Relaxed structures: Fm-3m Pd(111) on I4/m Nb21S8(110)

18 cells of Pd(111) on 3 of Nb21S8(110), with [4-3-1] along [001]; the film is strained by +1.6% and −0.4% in the plane and −0.3% along its normal. The learned potential PET-MAD placed the film on the substrate, for up to three pairs of terminations. DFT then relaxed up to 6 Å on each side of the interface, with the rest of the substrate held and the rest of the film rigid, and the same atoms of each slab alone.

The interface (Nb63Pd108S24), relaxed in r2SCAN+rVV10:
195
Lattice="10.0776 0 0 -1.6796 11.8796 0 0 0 38.4" pbc="T T F"
S 0.002 10.873 7.239
S 3.361 10.873 7.239
S 6.72 10.873 7.239
Nb 1.681 7.135 7.645
Nb 5.04 7.135 7.645
Nb 8.399 7.135 7.645
Nb 0.005 0.841 7.797
Nb 3.364 0.841 7.797
Nb 6.723 0.841 7.797
S -0.002 5.306 8.046
S 3.357 5.306 8.046
S 6.716 5.306 8.046
S 1.681 2.452 8.722
S 5.04 2.452 8.722
S 8.399 2.452 8.722
Nb 1.684 9.619 8.721
Nb 5.043 9.619 8.721
Nb 8.402 9.619 8.721
Nb 1.684 0.011 9.665
Nb 5.043 0.011 9.665
Nb 8.402 0.011 9.665
Nb 0 7.224 9.717
Nb 3.359 7.224 9.717
Nb 6.718 7.224 9.717
Nb 1.678 4.636 9.851
Nb 5.037 4.636 9.851
Nb 8.396 4.636 9.851
S 0.002 9.506 10.614
S 3.361 9.506 10.614
S 6.72 9.506 10.614
Nb -0.001 2.194 10.688
Nb 3.358 2.194 10.688
Nb 6.718 2.194 10.688
S 1.68 6.835 11.627
S 5.039 6.835 11.627
S 8.398 6.835 11.627
Nb 1.681 10.867 11.959
Nb 5.04 10.867 11.959
Nb 8.4 10.867 11.959
S 1.68 0.891 12.104
S 5.039 0.891 12.104
S 8.399 0.891 12.104
Nb 0.001 5.093 12.13
Nb 3.36 5.093 12.13
Nb 6.72 5.093 12.13
Nb 0 8.354 12.816
Nb 3.359 8.354 12.816
Nb 6.718 8.354 12.816
Nb 1.662 3.066 13.22
Nb 5.037 3.073 13.199
Nb 8.396 3.068 13.249
Nb 1.656 6.309 14.163
Nb 5.03 6.321 14.162
Nb 8.389 6.312 14.185
Nb 0 11.775 14.355
Nb 3.365 11.798 14.367
Nb 6.705 11.796 14.376
S -0.025 1.801 14.702
S 3.343 1.805 14.66
S 6.715 1.821 14.689
Nb 8.381 9.535 14.849
Nb 1.692 9.537 14.85
Nb 5.023 9.531 14.853
Nb -0.045 4.366 15.349
Nb 3.323 4.354 15.275
Nb 6.716 4.371 15.335
Nb -0.016 7.523 16.095
Nb 3.336 7.506 16.095
Nb 6.69 7.52 16.093
Nb 1.65 2.3 16.417
Nb 5.02 2.3 16.408
Nb 8.374 2.297 16.51
S -0.008 10.131 16.575
S 3.369 10.148 16.601
S 6.682 10.169 16.573
Nb 0.018 0.067 17.118
Nb 3.402 0.056 17.183
Nb 4.976 5.546 17.193
Nb 6.666 0.089 17.306
Nb 1.6 5.521 17.272
Nb 8.386 5.649 17.443
Nb 5.022 8.832 18.026
Nb 8.331 8.848 17.992
Nb 1.681 8.9 18.003
Nb 3.294 3.473 18.301
Nb 6.552 3.557 18.402
Nb -0.031 3.407 18.48
Pd 3.266 6.545 19.014
Pd 1.841 1.051 19.087
Pd 6.332 6.746 19.128
Pd 4.766 1.5 19.197
Pd 7.424 11.807 19.399
Pd 1.998 10.912 19.739
Pd 0.61 5.619 19.769
Pd 4.725 11.232 19.76
Pd 7.388 1.861 19.924
Pd -0.587 10.194 19.886
Pd 8.13 4.714 20.038
Pd 8.755 7.41 20.007
Pd 6.657 9.325 20.049
Pd 4.883 4.546 20.056
Pd 3.797 8.829 20.205
Pd 1.227 8.157 20.275
Pd 2.111 3.553 20.364
Pd -0.165 2.179 20.555
Pd 3.101 0.567 21.911
Pd 5.76 1.121 21.98
Pd 6.592 3.759 22.11
Pd 7.344 6.391 22.117
Pd 6.127 11.021 22.149
Pd -1.279 11.747 22.069
Pd 8.169 9.054 22.249
Pd 3.394 10.439 22.242
Pd 3.949 3.131 22.254
Pd 9.385 4.366 22.307
Pd 1.958 5.201 22.328
Pd 4.652 5.831 22.278
Pd -0.026 7.048 22.349
Pd 5.445 8.372 22.287
Pd 0.731 9.817 22.28
Pd 2.733 7.751 22.391
Pd 8.362 1.728 22.481
Pd 1.303 2.434 22.593
Pd 4.636 0.073 24.409
Pd 5.476 2.679 24.44
Pd 7.646 10.624 24.448
Pd 0.27 11.348 24.426
Pd 7.283 0.645 24.537
Pd 8.11 3.371 24.53
Pd 3.49 4.668 24.511
Pd 6.19 5.322 24.457
Pd 8.852 6.001 24.499
Pd 4.238 7.311 24.549
Pd 6.948 7.966 24.483
Pd -0.447 8.673 24.526
Pd 2.232 9.332 24.532
Pd 4.938 9.933 24.483
Pd -0.042 1.345 24.552
Pd 2.812 2.029 24.574
Pd 0.754 4.053 24.58
Pd 1.505 6.675 24.561
Pd 8.898 0.297 26.739
Pd 1.527 0.957 26.739
Pd 4.233 1.617 26.739
Pd 6.939 2.277 26.739
Pd 9.645 2.937 26.739
Pd 2.273 3.597 26.739
Pd 4.979 4.257 26.739
Pd 7.685 4.917 26.739
Pd 0.314 5.577 26.739
Pd 3.02 6.237 26.739
Pd 5.726 6.897 26.739
Pd 8.432 7.557 26.739
Pd 1.06 8.216 26.739
Pd 3.766 8.877 26.739
Pd 6.472 9.537 26.739
Pd -0.899 10.197 26.739
Pd 1.807 10.857 26.739
Pd 4.513 11.516 26.739
Pd 3.072 0.522 28.954
Pd 5.779 1.182 28.954
Pd 8.485 1.842 28.954
Pd 1.113 2.502 28.954
Pd 3.819 3.162 28.954
Pd 6.525 3.821 28.954
Pd 9.231 4.481 28.954
Pd 1.859 5.141 28.954
Pd 4.565 5.801 28.954
Pd 7.271 6.461 28.954
Pd -0.1 7.121 28.954
Pd 2.606 7.781 28.954
Pd 5.312 8.441 28.954
Pd 8.018 9.101 28.954
Pd 0.647 9.761 28.954
Pd 3.353 10.421 28.954
Pd 6.059 11.081 28.954
Pd -1.313 11.741 28.954
Pd 4.619 0.081 31.198
Pd 7.325 0.741 31.198
Pd -0.047 1.401 31.198
Pd 2.659 2.061 31.198
Pd 5.365 2.721 31.198
Pd 8.071 3.381 31.198
Pd 0.7 4.041 31.198
Pd 3.406 4.701 31.198
Pd 6.112 5.361 31.198
Pd 8.818 6.021 31.198
Pd 1.446 6.681 31.198
Pd 4.152 7.341 31.198
Pd 6.858 8.001 31.198
Pd -0.513 8.661 31.198
Pd 2.193 9.321 31.198
Pd 4.899 9.981 31.198
Pd 7.605 10.641 31.198
Pd 0.233 11.301 31.198

The strained slab of Fm-3m Pd(111) alone (Pd108), relaxed in r2SCAN+rVV10:
108
Lattice="10.0776 0 0 -1.6796 11.8796 0 0 0 25.6" pbc="T T F"
Pd 8.9 0.206 7.236
Pd 1.529 0.868 7.237
Pd 4.235 1.526 7.238
Pd 6.941 2.187 7.239
Pd 9.648 2.847 7.237
Pd 2.276 3.507 7.238
Pd 4.982 4.167 7.239
Pd 7.688 4.827 7.238
Pd 0.318 5.487 7.238
Pd 3.025 6.146 7.238
Pd 5.73 6.808 7.238
Pd 8.436 7.467 7.237
Pd 1.064 8.125 7.237
Pd 3.77 8.787 7.238
Pd 6.478 9.448 7.238
Pd -0.893 10.108 7.237
Pd 1.808 10.765 7.237
Pd 4.514 11.427 7.237
Pd 3.051 0.433 9.48
Pd 5.757 1.094 9.481
Pd 8.464 1.754 9.48
Pd 1.092 2.414 9.481
Pd 3.798 3.074 9.481
Pd 6.504 3.735 9.482
Pd 9.21 4.394 9.481
Pd 1.839 5.054 9.481
Pd 4.546 5.715 9.481
Pd 7.252 6.375 9.481
Pd -0.121 7.034 9.48
Pd 2.586 7.694 9.48
Pd 5.292 8.355 9.481
Pd 7.997 9.014 9.48
Pd 0.625 9.673 9.48
Pd 3.331 10.334 9.48
Pd 6.037 10.995 9.48
Pd -1.334 11.653 9.48
Pd 4.577 0.002 11.692
Pd 7.284 0.662 11.692
Pd -0.088 1.321 11.692
Pd 2.618 1.981 11.692
Pd 5.323 2.642 11.693
Pd 8.03 3.302 11.693
Pd 0.659 3.961 11.692
Pd 3.364 4.621 11.693
Pd 6.071 5.282 11.693
Pd 8.777 5.941 11.692
Pd 1.405 6.601 11.692
Pd 4.111 7.261 11.692
Pd 6.816 7.922 11.692
Pd -0.555 8.581 11.692
Pd 2.152 9.241 11.692
Pd 4.857 9.902 11.692
Pd 7.563 10.562 11.692
Pd 0.191 11.22 11.692
Pd 8.816 0.228 13.906
Pd 1.444 0.888 13.906
Pd 4.15 1.548 13.906
Pd 6.856 2.208 13.906
Pd 9.562 2.868 13.906
Pd 2.191 3.528 13.906
Pd 4.897 4.188 13.906
Pd 7.603 4.848 13.906
Pd 0.231 5.508 13.906
Pd 2.937 6.168 13.906
Pd 5.643 6.828 13.906
Pd 8.349 7.488 13.906
Pd 0.978 8.148 13.906
Pd 3.684 8.808 13.906
Pd 6.39 9.468 13.906
Pd -0.982 10.128 13.906
Pd 1.724 10.788 13.906
Pd 4.43 11.448 13.906
Pd 2.99 0.453 16.121
Pd 5.696 1.113 16.121
Pd 8.402 1.773 16.121
Pd 1.03 2.433 16.121
Pd 3.737 3.093 16.121
Pd 6.442 3.753 16.121
Pd 9.149 4.413 16.121
Pd 1.777 5.073 16.121
Pd 4.483 5.733 16.121
Pd 7.189 6.393 16.121
Pd -0.182 7.053 16.121
Pd 2.523 7.713 16.121
Pd 5.23 8.373 16.121
Pd 7.936 9.033 16.121
Pd 0.564 9.693 16.121
Pd 3.27 10.353 16.121
Pd 5.976 11.013 16.121
Pd -1.396 11.672 16.121
Pd 4.536 0.012 18.364
Pd 7.242 0.672 18.364
Pd -0.129 1.332 18.364
Pd 2.577 1.992 18.364
Pd 5.283 2.652 18.364
Pd 7.989 3.312 18.364
Pd 0.617 3.972 18.364
Pd 3.323 4.632 18.364
Pd 6.029 5.292 18.364
Pd 8.735 5.952 18.364
Pd 1.364 6.612 18.364
Pd 4.07 7.272 18.364
Pd 6.776 7.932 18.364
Pd -0.596 8.592 18.364
Pd 2.11 9.252 18.364
Pd 4.816 9.912 18.364
Pd 7.522 10.572 18.364
Pd 0.151 11.232 18.364
